Relaxed structures from a DFT study of SiH2I2 adsorbed on Si-terminated tetragonal MoSi2(112) precovered with 16.9 Si per nm²

They can include metastable forms and reference structures, such as a clean host or a free molecule. Learned potentials proposed many of the starting structures, and made any amorphous part.

A slab (H2I2Mo24Si82), relaxed in rev-vdW-DF2 with the first 48 atoms held:
110
Lattice="12.8556 0 0 -3.222 9.6417 0 0 0 30" pbc="T T F"
Si 3.178 3.18 6
Si 9.606 3.18 6
Si -0.039 6.394 6
Si 6.389 6.394 6
Si 3.172 9.608 6
Si 9.6 9.608 6
Si 5.609 2.397 6.673
Si 12.036 2.397 6.673
Si 2.392 5.611 6.673
Si 8.82 5.611 6.673
Si -0.825 8.825 6.673
Si 5.603 8.825 6.673
Mo 1.581 1.583 7.321
Mo 8.009 1.583 7.321
Mo 4.793 4.797 7.321
Mo 11.22 4.797 7.321
Mo 1.576 8.011 7.321
Mo 8.004 8.011 7.321
Si 3.982 0.769 7.968
Si 10.41 0.769 7.968
Si 0.765 3.983 7.968
Si 7.193 3.983 7.968
Si 3.977 7.197 7.968
Si 10.404 7.197 7.968
Si 3.196 3.199 8.641
Si 9.624 3.199 8.641
Si -0.02 6.413 8.641
Si 6.407 6.413 8.641
Si 3.191 9.627 8.641
Si 9.619 9.627 8.641
Mo 5.597 2.385 9.289
Mo 12.024 2.385 9.289
Mo 2.38 5.599 9.289
Mo 8.808 5.599 9.289
Mo -0.836 8.813 9.289
Mo 5.591 8.813 9.289
Si 1.57 1.571 9.937
Si 7.997 1.571 9.937
Si 4.781 4.785 9.937
Si 11.209 4.785 9.937
Si 1.564 7.999 9.937
Si 7.992 7.999 9.937
Si 4 0.787 10.609
Si 10.428 0.787 10.609
Si 0.784 4.001 10.609
Si 7.212 4.001 10.609
Si 3.995 7.215 10.609
Si 10.423 7.215 10.609
Mo 3.184 3.185 11.29
Mo 9.602 3.178 11.283
Mo -0.006 6.389 11.305
Mo 6.409 6.425 11.304
Mo 3.162 9.621 11.271
Mo 9.618 9.633 11.257
Si 5.578 2.409 11.889
Si 12.025 2.417 11.895
Si 2.381 5.607 11.923
Si -0.806 8.783 11.904
Si 5.594 8.822 11.919
Si 8.843 5.577 11.992
Si 1.63 7.972 12.54
Si 8.021 8.082 12.469
Si 1.586 1.598 12.56
Si 7.99 1.594 12.612
Si 4.787 4.824 12.629
Si 11.166 4.782 12.735
Mo 10.41 0.856 13.211
Mo 7.121 3.976 13.213
Mo -2.358 7.249 13.179
Mo 4.017 7.258 13.211
Mo 4.056 0.737 13.304
Mo 0.82 3.961 13.282
Si 3.218 3.135 13.849
Si 6.756 6.399 13.799
Si 3.178 9.551 13.787
Si 9.477 9.577 13.799
Si 9.459 3.195 13.872
Si 0.033 6.39 13.903
Si -1.198 9.367 14.442
Si 11.651 2.92 14.547
Si 2.909 5.361 14.527
Si 5.964 2.155 14.631
Si 5.417 9.431 14.625
Si 8.743 7.359 14.987
Si 1.06 8.368 15.092
Si 1.222 2.543 15.457
Si 6.039 4.63 15.495
Si 11.098 0.08 15.594
Si 5.349 6.922 15.613
Si -1.722 6.562 15.661
Si 3.443 1.581 15.796
Si 8.225 3.831 15.891
Si 0.531 4.899 15.988
Si 3.117 7.598 16.08
Si -0.888 8.652 16.632
Si 4.464 9.511 16.84
Si -0.279 1.313 16.95
Si 6.89 2.088 16.868
Si 11.641 3.507 16.919
Si 2.684 5.355 16.921
Si 4.72 3.274 16.979
Si 9.825 5.134 17.047
Si 6.574 8.354 17.054
Si 8.861 7.368 17.426
Si -2.543 9.165 18.311
H -0.671 6.422 18.467
I 1.738 8.184 19.734
Si -0.011 6.449 19.801
I 0.877 4.186 20.207
H -0.953 6.783 20.899

A slab (H2I2Mo24Si82), relaxed in rev-vdW-DF2 with the first 48 atoms held:
110
Lattice="12.8556 0 0 -3.222 9.6417 0 0 0 30" pbc="T T F"
Si 3.178 3.18 6
Si 9.606 3.18 6
Si -0.039 6.394 6
Si 6.389 6.394 6
Si 3.172 9.608 6
Si 9.6 9.608 6
Si 5.609 2.397 6.673
Si 12.036 2.397 6.673
Si 2.392 5.611 6.673
Si 8.82 5.611 6.673
Si -0.825 8.825 6.673
Si 5.603 8.825 6.673
Mo 1.581 1.583 7.321
Mo 8.009 1.583 7.321
Mo 4.793 4.797 7.321
Mo 11.22 4.797 7.321
Mo 1.576 8.011 7.321
Mo 8.004 8.011 7.321
Si 3.982 0.769 7.968
Si 10.41 0.769 7.968
Si 0.765 3.983 7.968
Si 7.193 3.983 7.968
Si 3.977 7.197 7.968
Si 10.404 7.197 7.968
Si 3.196 3.199 8.641
Si 9.624 3.199 8.641
Si -0.02 6.413 8.641
Si 6.407 6.413 8.641
Si 3.191 9.627 8.641
Si 9.619 9.627 8.641
Mo 5.597 2.385 9.289
Mo 12.024 2.385 9.289
Mo 2.38 5.599 9.289
Mo 8.808 5.599 9.289
Mo -0.836 8.813 9.289
Mo 5.591 8.813 9.289
Si 1.57 1.571 9.937
Si 7.997 1.571 9.937
Si 4.781 4.785 9.937
Si 11.209 4.785 9.937
Si 1.564 7.999 9.937
Si 7.992 7.999 9.937
Si 4 0.787 10.609
Si 10.428 0.787 10.609
Si 0.784 4.001 10.609
Si 7.212 4.001 10.609
Si 3.995 7.215 10.609
Si 10.423 7.215 10.609
Mo 3.182 3.182 11.291
Mo 9.603 3.18 11.284
Mo -0.007 6.388 11.306
Mo 6.413 6.422 11.294
Mo 3.161 9.627 11.272
Mo 9.618 9.633 11.263
Si 5.577 2.41 11.887
Si 12.021 2.414 11.899
Si 2.381 5.606 11.918
Si -0.808 8.783 11.908
Si 5.594 8.823 11.924
Si 8.839 5.58 11.993
Si 1.633 7.971 12.529
Si 8.019 8.084 12.472
Si 1.59 1.596 12.564
Si 7.991 1.6 12.602
Si 4.784 4.821 12.619
Si 11.161 4.782 12.74
Mo 10.399 0.853 13.218
Mo 7.116 3.982 13.211
Mo -2.357 7.248 13.193
Mo 4.017 7.248 13.175
Mo 4.058 0.738 13.311
Mo 0.818 3.958 13.292
Si 6.724 6.409 13.786
Si 3.183 9.548 13.78
Si 9.484 9.579 13.809
Si 3.22 3.14 13.857
Si 9.451 3.194 13.875
Si 0.039 6.383 13.899
Si 2.907 5.375 14.525
Si -1.182 9.344 14.453
Si 5.963 2.159 14.62
Si 11.641 2.917 14.55
Si 5.398 9.446 14.67
Si 8.728 7.351 14.986
Si 1.12 8.335 15.073
Si 1.211 2.514 15.444
Si 6.031 4.652 15.485
Si 11.092 0.071 15.592
Si 5.293 6.952 15.601
Si -1.701 6.556 15.68
Si 3.432 1.565 15.806
Si 8.21 3.839 15.892
Si 0.505 4.884 15.987
Si 3.105 7.601 16.255
Si -0.841 8.643 16.646
Si -0.292 1.304 16.945
Si 6.857 2.107 16.872
Si 11.626 3.497 16.925
Si 2.658 5.315 16.918
Si 4.461 9.528 16.914
Si 4.682 3.303 16.95
Si 6.57 8.345 17.043
Si 9.82 5.129 17.052
Si 8.845 7.347 17.425
Si -2.552 9.14 18.275
I -0.006 6.486 19.704
I 1.7 2.742 19.853
H 3.135 5.67 20.069
Si 1.852 5.101 20.561
H 1.764 5.124 22.045

A slab (H2I2Mo24Si82), relaxed in rev-vdW-DF2 with the first 48 atoms held:
110
Lattice="12.8556 0 0 -3.222 9.6417 0 0 0 30" pbc="T T F"
Si 3.178 3.18 6
Si 9.606 3.18 6
Si -0.039 6.394 6
Si 6.389 6.394 6
Si 3.172 9.608 6
Si 9.6 9.608 6
Si 5.609 2.397 6.673
Si 12.036 2.397 6.673
Si 2.392 5.611 6.673
Si 8.82 5.611 6.673
Si -0.825 8.825 6.673
Si 5.603 8.825 6.673
Mo 1.581 1.583 7.321
Mo 8.009 1.583 7.321
Mo 4.793 4.797 7.321
Mo 11.22 4.797 7.321
Mo 1.576 8.011 7.321
Mo 8.004 8.011 7.321
Si 3.982 0.769 7.968
Si 10.41 0.769 7.968
Si 0.765 3.983 7.968
Si 7.193 3.983 7.968
Si 3.977 7.197 7.968
Si 10.404 7.197 7.968
Si 3.196 3.199 8.641
Si 9.624 3.199 8.641
Si -0.02 6.413 8.641
Si 6.407 6.413 8.641
Si 3.191 9.627 8.641
Si 9.619 9.627 8.641
Mo 5.597 2.385 9.289
Mo 12.024 2.385 9.289
Mo 2.38 5.599 9.289
Mo 8.808 5.599 9.289
Mo -0.836 8.813 9.289
Mo 5.591 8.813 9.289
Si 1.57 1.571 9.937
Si 7.997 1.571 9.937
Si 4.781 4.785 9.937
Si 11.209 4.785 9.937
Si 1.564 7.999 9.937
Si 7.992 7.999 9.937
Si 4 0.787 10.609
Si 10.428 0.787 10.609
Si 0.784 4.001 10.609
Si 7.212 4.001 10.609
Si 3.995 7.215 10.609
Si 10.423 7.215 10.609
Mo 3.184 3.182 11.292
Mo 9.602 3.18 11.284
Mo -0.008 6.389 11.306
Mo 6.412 6.423 11.29
Mo 3.162 9.628 11.274
Mo 9.617 9.631 11.262
Si 5.578 2.409 11.888
Si 12.021 2.414 11.899
Si 2.38 5.605 11.918
Si -0.81 8.782 11.909
Si 5.594 8.824 11.925
Si 8.838 5.581 11.993
Si 1.633 7.972 12.527
Si 8.02 8.085 12.473
Si 1.588 1.593 12.565
Si 7.994 1.604 12.602
Si 4.783 4.822 12.614
Si 11.161 4.78 12.742
Mo 10.399 0.854 13.22
Mo 7.117 3.986 13.207
Mo -2.36 7.247 13.194
Mo 4.017 7.247 13.175
Mo 4.054 0.732 13.309
Mo 0.815 3.957 13.283
Si 6.713 6.415 13.78
Si 3.184 9.556 13.782
Si 9.489 9.584 13.81
Si 3.214 3.139 13.862
Si 9.453 3.2 13.877
Si 0.039 6.377 13.903
Si 2.892 5.381 14.525
Si -1.179 9.332 14.459
Si 5.945 2.17 14.608
Si 11.646 2.907 14.553
Si 5.396 9.45 14.684
Si 8.717 7.356 14.985
Si 1.134 8.323 15.07
Si 1.211 2.532 15.456
Si 6.037 4.663 15.473
Si 11.094 0.079 15.598
Si 5.285 6.961 15.607
Si -1.714 6.552 15.676
Si 3.416 1.543 15.79
Si 8.2 3.831 15.897
Si 0.503 4.876 15.998
Si 3.105 7.6 16.294
Si -0.837 8.627 16.656
Si 6.822 2.113 16.876
Si 4.657 3.301 16.889
Si 11.615 3.5 16.925
Si 2.652 5.302 16.924
Si 4.451 9.536 16.933
Si -0.283 1.311 16.952
Si 6.566 8.354 17.047
Si 9.808 5.128 17.05
Si 8.845 7.354 17.427
Si -2.546 9.145 18.283
I 5.639 5.441 19.643
I 2.745 2.442 19.794
H 2.434 5.668 20.153
Si 3.467 4.681 20.556
H 3.637 4.6 22.03

A slab (H2I2Mo24Si82), relaxed in rev-vdW-DF2 with the first 48 atoms held:
110
Lattice="12.8556 0 0 -3.222 9.6417 0 0 0 30" pbc="T T F"
Si 3.178 3.18 6
Si 9.606 3.18 6
Si -0.039 6.394 6
Si 6.389 6.394 6
Si 3.172 9.608 6
Si 9.6 9.608 6
Si 5.609 2.397 6.673
Si 12.036 2.397 6.673
Si 2.392 5.611 6.673
Si 8.82 5.611 6.673
Si -0.825 8.825 6.673
Si 5.603 8.825 6.673
Mo 1.581 1.583 7.321
Mo 8.009 1.583 7.321
Mo 4.793 4.797 7.321
Mo 11.22 4.797 7.321
Mo 1.576 8.011 7.321
Mo 8.004 8.011 7.321
Si 3.982 0.769 7.968
Si 10.41 0.769 7.968
Si 0.765 3.983 7.968
Si 7.193 3.983 7.968
Si 3.977 7.197 7.968
Si 10.404 7.197 7.968
Si 3.196 3.199 8.641
Si 9.624 3.199 8.641
Si -0.02 6.413 8.641
Si 6.407 6.413 8.641
Si 3.191 9.627 8.641
Si 9.619 9.627 8.641
Mo 5.597 2.385 9.289
Mo 12.024 2.385 9.289
Mo 2.38 5.599 9.289
Mo 8.808 5.599 9.289
Mo -0.836 8.813 9.289
Mo 5.591 8.813 9.289
Si 1.57 1.571 9.937
Si 7.997 1.571 9.937
Si 4.781 4.785 9.937
Si 11.209 4.785 9.937
Si 1.564 7.999 9.937
Si 7.992 7.999 9.937
Si 4 0.787 10.609
Si 10.428 0.787 10.609
Si 0.784 4.001 10.609
Si 7.212 4.001 10.609
Si 3.995 7.215 10.609
Si 10.423 7.215 10.609
Mo 3.182 3.181 11.291
Mo 9.603 3.18 11.284
Mo -0.008 6.388 11.307
Mo 6.413 6.422 11.293
Mo 3.16 9.628 11.272
Mo 9.618 9.632 11.263
Si 5.577 2.41 11.887
Si 12.021 2.414 11.899
Si 2.381 5.606 11.917
Si -0.809 8.783 11.908
Si 5.594 8.823 11.924
Si 8.838 5.58 11.993
Si 1.634 7.972 12.528
Si 8.019 8.083 12.473
Si 1.59 1.595 12.565
Si 7.991 1.6 12.602
Si 4.783 4.821 12.618
Si 11.161 4.782 12.741
Mo 10.399 0.852 13.218
Mo 7.116 3.983 13.211
Mo -2.358 7.248 13.194
Mo 4.017 7.247 13.171
Mo 4.058 0.738 13.312
Mo 0.818 3.957 13.292
Si 6.719 6.41 13.785
Si 3.183 9.548 13.781
Si 9.484 9.579 13.81
Si 3.22 3.141 13.857
Si 9.449 3.193 13.875
Si 0.039 6.382 13.899
Si 2.906 5.376 14.523
Si -1.18 9.341 14.454
Si 5.961 2.16 14.62
Si 11.64 2.916 14.55
Si 5.395 9.448 14.674
Si 8.725 7.35 14.986
Si 1.127 8.331 15.072
Si 1.209 2.509 15.442
Si 6.03 4.654 15.485
Si 11.09 0.071 15.593
Si 5.285 6.955 15.601
Si -1.7 6.556 15.681
Si 3.43 1.563 15.806
Si 8.208 3.838 15.892
Si 0.502 4.882 15.986
Si 3.102 7.602 16.278
Si -0.838 8.644 16.647
Si -0.293 1.303 16.946
Si 6.853 2.107 16.872
Si 4.678 3.305 16.946
Si 11.625 3.496 16.925
Si 2.657 5.309 16.914
Si 4.46 9.529 16.923
Si 6.569 8.343 17.042
Si 9.819 5.128 17.051
Si 8.844 7.346 17.424
Si -2.552 9.139 18.274
I -0.012 6.469 19.71
I 1.722 2.744 19.848
H 3.138 5.688 20.046
Si 1.867 5.105 20.554
H 1.794 5.128 22.039

A slab (H2I2Mo24Si82), relaxed in rev-vdW-DF2 with the first 48 atoms held:
110
Lattice="12.8556 0 0 -3.222 9.6417 0 0 0 30" pbc="T T F"
Si 3.178 3.18 6
Si 9.606 3.18 6
Si -0.039 6.394 6
Si 6.389 6.394 6
Si 3.172 9.608 6
Si 9.6 9.608 6
Si 5.609 2.397 6.673
Si 12.036 2.397 6.673
Si 2.392 5.611 6.673
Si 8.82 5.611 6.673
Si -0.825 8.825 6.673
Si 5.603 8.825 6.673
Mo 1.581 1.583 7.321
Mo 8.009 1.583 7.321
Mo 4.793 4.797 7.321
Mo 11.22 4.797 7.321
Mo 1.576 8.011 7.321
Mo 8.004 8.011 7.321
Si 3.982 0.769 7.968
Si 10.41 0.769 7.968
Si 0.765 3.983 7.968
Si 7.193 3.983 7.968
Si 3.977 7.197 7.968
Si 10.404 7.197 7.968
Si 3.196 3.199 8.641
Si 9.624 3.199 8.641
Si -0.02 6.413 8.641
Si 6.407 6.413 8.641
Si 3.191 9.627 8.641
Si 9.619 9.627 8.641
Mo 5.597 2.385 9.289
Mo 12.024 2.385 9.289
Mo 2.38 5.599 9.289
Mo 8.808 5.599 9.289
Mo -0.836 8.813 9.289
Mo 5.591 8.813 9.289
Si 1.57 1.571 9.937
Si 7.997 1.571 9.937
Si 4.781 4.785 9.937
Si 11.209 4.785 9.937
Si 1.564 7.999 9.937
Si 7.992 7.999 9.937
Si 4 0.787 10.609
Si 10.428 0.787 10.609
Si 0.784 4.001 10.609
Si 7.212 4.001 10.609
Si 3.995 7.215 10.609
Si 10.423 7.215 10.609
Mo 3.184 3.183 11.293
Mo 9.604 3.179 11.286
Mo -0.008 6.389 11.307
Mo 6.41 6.424 11.29
Mo 3.162 9.626 11.273
Mo 9.618 9.632 11.262
Si 5.578 2.41 11.886
Si 12.023 2.413 11.899
Si 2.38 5.606 11.921
Si -0.809 8.783 11.909
Si 5.592 8.823 11.925
Si 8.84 5.581 11.991
Si 1.631 7.972 12.53
Si 8.018 8.084 12.472
Si 1.59 1.595 12.563
Si 7.993 1.601 12.602
Si 4.784 4.824 12.615
Si 11.164 4.781 12.739
Mo 10.401 0.852 13.223
Mo 7.119 3.986 13.203
Mo -2.359 7.246 13.19
Mo 4.014 7.247 13.181
Mo 4.057 0.735 13.311
Mo 0.817 3.956 13.286
Si 6.716 6.413 13.779
Si 3.183 9.55 13.782
Si 9.485 9.577 13.809
Si 3.217 3.143 13.861
Si 9.455 3.196 13.875
Si 0.039 6.378 13.905
Si 2.897 5.378 14.54
Si -1.184 9.344 14.458
Si 5.962 2.165 14.604
Si 11.647 2.912 14.554
Si 5.4 9.454 14.68
Si 8.717 7.35 14.977
Si 1.113 8.335 15.078
Si 1.21 2.522 15.455
Si 6.039 4.658 15.469
Si 11.099 0.071 15.603
Si 5.295 6.955 15.602
Si -1.721 6.534 15.667
Si 3.425 1.566 15.798
Si 8.206 3.828 15.889
Si 0.513 4.878 15.999
Si 3.109 7.602 16.247
Si -0.868 8.603 16.644
Si 6.832 2.113 16.867
Si 4.665 3.321 16.916
Si 11.626 3.499 16.927
Si 4.454 9.536 16.917
Si -0.281 1.306 16.961
Si 2.656 5.323 16.953
Si 6.563 8.35 17.049
Si 9.81 5.115 17.05
Si 8.833 7.331 17.41
Si -2.567 9.121 18.275
H 4.683 0.008 18.371
Si 4.382 0.359 19.785
I 2.744 2.207 19.762
H 0.567 8.873 20.549
I 6.487 1.03 20.858
